Relaxed surfaces of In6S7 (P21/m)

Miller indices refer to the conventional cell with roughly a = 9.1 Å, b = 3.9 Å, c = 17.2 Å, beta = 102.0°. A slab's termination, or an adsorbate's site, needn't be the most stable one. Unless it was free, the lattice is the bulk crystal's, which may come from another functional.

A (001) slab (12 In and 14 S atoms), relaxed in r2SCAN with the first 11 atoms held:
26
Lattice="3.9061 0 0 0 9.1677 0 0 0 30.1313" pbc="T T F"
In 0.977 9.014 11.507
S 2.93 7.555 12.323
In 2.93 4.036 13.542
S 0.977 1.358 13.634
In 2.93 0.547 15.062
S 0.977 5.716 15.259
In 2.93 7.157 16.146
S 2.93 2.568 16.724
In 0.977 4.27 17.454
S 0.977 8.905 18.202
S 2.93 5.82 18.302
S 0.977 1.439 7.193
S 2.93 4.721 8.082
In 2.93 0.243 8.355
In 0.977 3.327 8.886
S 0.977 7.728 9.153
In 2.93 5.973 10.313
S 2.93 1.492 10.494
S 0.977 4.506 11.166
In 2.93 1.305 19.042
S 0.977 2.974 19.785
In 0.977 7.647 20.402
S 2.93 9.113 21.287
In 0.977 5.052 21.418
S 2.93 4.26 22.794
In 0.977 1.913 22.919

A (10-2) slab (24 In and 28 S atoms), relaxed in r2SCAN with the first 20 atoms held:
52
Lattice="3.9061 0 0 0 22.4986 0 0 0 27.069" pbc="T T F"
S 2.93 3.542 10.909
S 2.93 14.659 11.051
In 0.977 1.877 11.719
S 0.977 6.67 12.017
S 2.93 0.221 12.336
In 0.977 9.269 12.266
In 0.977 20.022 12.311
S 0.977 11.852 12.816
S 2.93 18.407 12.82
In 0.977 16.01 12.967
In 2.93 4.987 14.102
S 0.977 2.59 14.249
S 2.93 9.145 14.253
S 0.977 20.776 14.733
In 2.93 0.976 14.758
In 2.93 11.729 14.803
S 2.93 14.327 15.052
In 2.93 19.121 15.35
S 0.977 6.338 16.017
S 0.977 17.455 16.16
S 1.64 7.463 6.765
S 0.446 3.829 7.267
S 2.95 15.627 7.517
In 2.677 10.108 7.56
In 3.622 6.29 7.763
S 2.973 20.254 8.097
In 2.572 2.696 8.536
In 2.951 17.824 8.635
S 1.002 12.344 8.992
S 0.856 0.953 9.184
In 0.994 14.928 9.161
In 1.034 20.908 9.648
S 0.996 17.476 10.109
In 2.938 6.188 10.467
S 2.922 9.614 10.575
In 2.952 12.19 10.729
In 0.999 8.808 16.34
S 0.969 11.383 16.494
In 0.985 14.81 16.602
S 2.949 3.522 16.959
In 2.987 0.089 17.421
In 2.947 6.07 17.908
S 2.809 20.044 17.885
S 2.955 8.653 18.077
In 0.998 3.173 18.434
In 0.618 18.302 18.533
S 1.02 0.744 18.972
In 1.669 14.708 19.306
In 0.724 10.889 19.509
S 0.997 5.371 19.552
S 2.399 17.168 19.802
S 3.594 13.535 20.304

A (001) slab (24 In and 28 S atoms), relaxed in r2SCAN with the first 28 atoms held:
52
Lattice="7.8122 0 0 0 9.1677 0 0 0 31.351" pbc="T T F"
S 2.93 1.429 11.519
S 6.836 1.429 11.519
In 2.93 6.057 11.495
In 6.836 6.057 11.495
S 0.977 4.6 12.487
S 4.883 4.6 12.487
In 0.977 9.014 12.726
In 4.883 9.014 12.726
S 2.93 7.555 13.542
S 6.836 7.555 13.542
In 2.93 4.036 14.762
In 6.836 4.036 14.762
S 0.977 1.358 14.854
S 4.883 1.358 14.854
In 2.93 0.547 16.282
In 6.836 0.547 16.282
S 0.977 5.716 16.478
S 4.883 5.716 16.478
In 2.93 7.157 17.366
In 6.836 7.157 17.366
S 2.93 2.568 17.944
S 6.836 2.568 17.944
In 0.977 4.27 18.673
In 4.883 4.27 18.673
S 0.977 8.905 19.422
S 4.883 8.905 19.422
S 2.93 5.82 19.521
S 6.836 5.82 19.521
In 4.883 4.157 7.147
S 0.977 1.481 8.318
S 4.883 1.491 8.334
In 2.904 0.154 9.358
In 6.861 0.154 9.358
S 2.988 4.523 9.357
S 6.777 4.523 9.357
In 0.977 3.201 10.279
S 0.977 7.668 10.343
S 4.883 7.697 10.317
In 4.883 3.099 10.466
In 2.943 1.292 20.291
In 6.823 1.292 20.291
S 4.883 2.988 20.927
S 0.977 2.982 21
In 4.883 7.607 21.69
In 0.977 7.752 21.667
S 2.931 9.132 22.53
S 6.834 9.132 22.53
In 0.977 5.189 22.626
In 4.883 4.867 22.72
In 0.977 2.095 23.799
S 2.825 4.265 23.999
S 6.941 4.265 23.999

A (101) slab (24 In and 28 S atoms), relaxed in r2SCAN:
52
Lattice="3.9061 0 0 0 21.2758 0 0 0 28.9303" pbc="T T F"
S 0.977 17.623 7.243
S 2.93 2.367 7.363
In 0.977 3.805 7.983
S 0.977 8.851 8.403
In 2.93 18.364 8.458
In 0.977 6.422 8.868
In 2.93 14.612 9.203
S 0.977 20.771 9.258
In 2.93 1.232 9.779
S 2.93 11.79 9.882
In 2.93 9.188 10.097
S 0.977 2.866 10.463
S 2.93 6.536 10.505
S 2.93 18.063 10.922
S 0.977 14.69 11.398
In 0.977 19.627 11.537
In 0.977 12.046 11.598
S 0.977 9.459 12
S 2.93 0.355 12.29
In 0.977 6.079 12.858
In 0.977 2.134 12.993
In 2.93 14.864 13.185
S 2.93 3.855 13.426
S 2.93 12.364 13.425
S 0.977 18.982 14.024
In 2.93 17.371 14.347
In 0.977 9.411 14.583
S 2.93 7.8 14.906
S 0.977 1.652 15.504
S 0.977 14.417 15.505
In 0.977 11.917 15.745
In 2.93 3.372 15.937
In 2.93 20.702 16.072
S 0.977 5.151 16.641
S 2.93 17.323 16.931
In 2.93 14.736 17.332
In 2.93 7.155 17.393
S 2.93 12.092 17.533
S 0.977 8.719 18.008
S 0.977 20.246 18.425
S 2.93 2.64 18.467
In 0.977 17.594 18.833
S 0.977 14.992 19.048
In 0.977 4.274 19.151
S 2.93 6.011 19.673
In 0.977 12.169 19.728
In 2.93 20.36 20.062
In 0.977 8.418 20.472
S 2.93 17.931 20.528
In 2.93 1.701 20.947
S 0.977 3.139 21.567
S 2.93 9.159 21.688

A (103) slab (36 In and 42 S atoms), relaxed in r2SCAN with the first 26 atoms held:
78
Lattice="3.9061 0 0 0 35.4603 0 0 0 26.1412" pbc="T T F"
S 0.977 7.041 11.568
S 2.93 10.234 11.629
In 2.93 28.396 11.6
S 0.977 30.067 11.584
S 0.977 13.699 11.853
S 0.977 26.428 11.9
In 2.93 24.434 12.042
S 0.977 22.679 12.214
In 0.977 33.74 12.202
In 0.977 2.07 12.542
S 0.977 18.699 12.736
In 0.977 4.834 12.818
In 2.93 7.994 13.055
In 0.977 11.378 13.086
In 2.93 14.538 13.323
S 2.93 0.674 13.406
In 2.93 17.302 13.599
In 2.93 21.093 13.94
S 2.93 32.153 13.928
In 0.977 30.399 14.099
S 2.93 28.405 14.241
S 2.93 5.673 14.288
S 0.977 9.138 14.512
In 0.977 26.437 14.541
S 2.93 12.331 14.573
S 2.93 24.765 14.558
S 0.977 14.753 6.907
S 0.977 34.516 7.141
S 0.977 21.92 7.205
S 2.93 2.314 7.298
S 0.977 5.621 7.388
In 0.977 24.904 7.501
S 0.977 18.474 7.599
In 2.93 20.134 7.599
In 2.93 14.938 8.287
In 2.93 0.163 8.549
S 0.977 10.649 8.536
In 0.977 32.54 8.532
In 0.977 3.32 8.657
In 2.93 6.319 8.779
In 0.977 29.775 8.79
S 2.93 28.161 9.012
In 2.93 9.071 9.213
S 2.93 24.099 9.475
In 2.93 12.347 9.664
In 0.977 22.181 9.755
S 2.93 33.104 10.018
S 2.93 20.401 10.116
S 0.977 0.972 10.213
In 0.977 18.127 10.168
S 2.93 4.31 10.293
S 2.93 16.517 10.266
S 0.977 15.063 15.848
S 0.977 2.855 15.875
S 2.93 18.4 15.928
In 2.93 1.245 15.973
S 0.977 34.432 16.025
S 0.977 21.729 16.123
In 2.93 32.652 16.387
In 0.977 7.026 16.477
S 0.977 30.734 16.666
In 0.977 10.301 16.928
S 0.977 26.672 17.129
In 0.977 13.053 17.362
In 2.93 25.058 17.352
In 2.93 16.052 17.484
S 2.93 8.723 17.606
In 0.977 19.209 17.592
In 2.93 22.292 17.609
In 0.977 4.435 17.854
S 2.93 0.898 18.542
In 0.977 34.699 18.542
In 2.93 29.929 18.64
S 2.93 13.752 18.754
S 0.977 17.059 18.843
S 2.93 32.913 18.936
S 2.93 20.317 19
S 2.93 4.619 19.234
